Relaxed structures: Fm-3m Rh2P(100) on Fm-3m NaCl(100)

1 cell of Rh2P(100) on 1 of NaCl(100), with [01-1] along [011]; the film is strained by +1.0% and +1.0% in the plane and −0.2% along its normal. The learned potential PET-MAD placed the film on the substrate, for up to three pairs of terminations. DFT then relaxed up to 6 Å on each side of the interface, with the rest of the substrate held and the rest of the film rigid, and the same atoms of each slab alone.

The interface (7 Cl, 7 Na, 5 P and 10 Rh atoms), relaxed in r2SCAN+rVV10:
29
Lattice="3.9255 0 0 0 3.9255 0 0 0 44.8" pbc="T T F"
Cl 1.966 1.96 6.793
Na 0.003 3.925 6.899
Na 1.974 1.968 9.607
Cl 0.003 3.925 9.638
Na 0 0 12.405
Cl 1.963 1.963 12.405
Cl 0 0 15.181
Na 1.963 1.963 15.181
Na 0 0 17.957
Cl 1.963 1.963 17.957
Cl 0.007 0.003 20.733
Na 1.969 1.966 20.736
Na 3.912 3.903 23.477
Cl 1.979 1.971 23.551
Rh 3.036 1.174 26.033
Rh 1.188 3.022 26.032
P 0.99 0.976 27.313
Rh 2.919 0.93 28.68
Rh 0.944 2.904 28.68
P 2.897 2.883 30.051
Rh 2.891 0.914 31.402
Rh 0.928 2.877 31.402
P 0.928 0.914 32.774
Rh 2.89 0.913 34.131
Rh 0.927 2.876 34.131
P 2.889 2.878 35.48
Rh 2.89 0.916 36.868
Rh 0.927 2.879 36.868
P 0.926 0.916 38.05

The strained slab of Fm-3m Rh2P(100) alone (5 P and 10 Rh atoms), relaxed in r2SCAN+rVV10:
15
Lattice="3.9255 0 0 0 3.9255 0 0 0 25.6" pbc="T T F"
Rh 2.912 0.932 6.771
Rh 0.95 2.894 6.771
P 0.949 0.93 8.04
Rh 2.911 0.929 9.429
Rh 0.948 2.892 9.429
P 2.91 2.892 10.792
Rh 2.91 0.929 12.147
Rh 0.947 2.891 12.147
P 0.947 0.929 13.519
Rh 2.909 0.927 14.876
Rh 0.946 2.89 14.876
P 2.908 2.892 16.225
Rh 2.909 0.931 17.613
Rh 0.946 2.893 17.613
P 0.945 0.931 18.795

The interface (7 Cl, 7 Na, 5 P and 10 Rh atoms), relaxed in r2SCAN+rVV10:
29
Lattice="3.9255 0 0 0 3.9255 0 0 0 46.08" pbc="T T F"
Cl 1.966 1.96 7.137
Na 0.003 3.925 7.243
Na 1.974 1.968 9.95
Cl 0.003 3.925 9.982
Na 0 0 12.749
Cl 1.963 1.963 12.749
Cl 0 0 15.524
Na 1.963 1.963 15.524
Na 0 0 18.3
Cl 1.963 1.963 18.3
Na 1.957 1.958 21.107
Cl 3.922 3.922 21.076
Na 3.918 3.911 23.805
Cl 1.959 1.958 23.927
P 0.105 0.438 26.941
Rh 2.068 0.44 28.097
Rh 0.105 2.402 28.096
P 2.069 2.403 29.522
Rh 0.108 2.405 30.85
Rh 2.071 0.441 30.85
P 0.109 0.443 32.21
Rh 2.072 0.443 33.582
Rh 0.109 2.406 33.582
P 2.072 2.407 34.949
Rh 2.073 0.443 36.293
Rh 0.11 2.406 36.293
P 0.115 0.448 37.706
Rh 2.08 0.449 38.926
Rh 0.117 2.409 38.926

The strained slab of Fm-3m Rh2P(100) alone (5 P and 10 Rh atoms), relaxed in r2SCAN+rVV10:
15
Lattice="3.9255 0 0 0 3.9255 0 0 0 25.6" pbc="T T F"
P 0.104 0.437 6.809
Rh 2.067 0.437 7.965
Rh 0.104 2.4 7.965
P 2.067 2.399 9.396
Rh 2.068 0.436 10.719
Rh 0.105 2.399 10.719
P 0.105 0.436 12.081
Rh 2.068 0.436 13.453
Rh 0.105 2.399 13.453
P 2.068 2.4 14.819
Rh 2.069 0.437 16.164
Rh 0.106 2.4 16.164
P 0.112 0.441 17.577
Rh 2.077 0.442 18.797
Rh 0.113 2.402 18.797
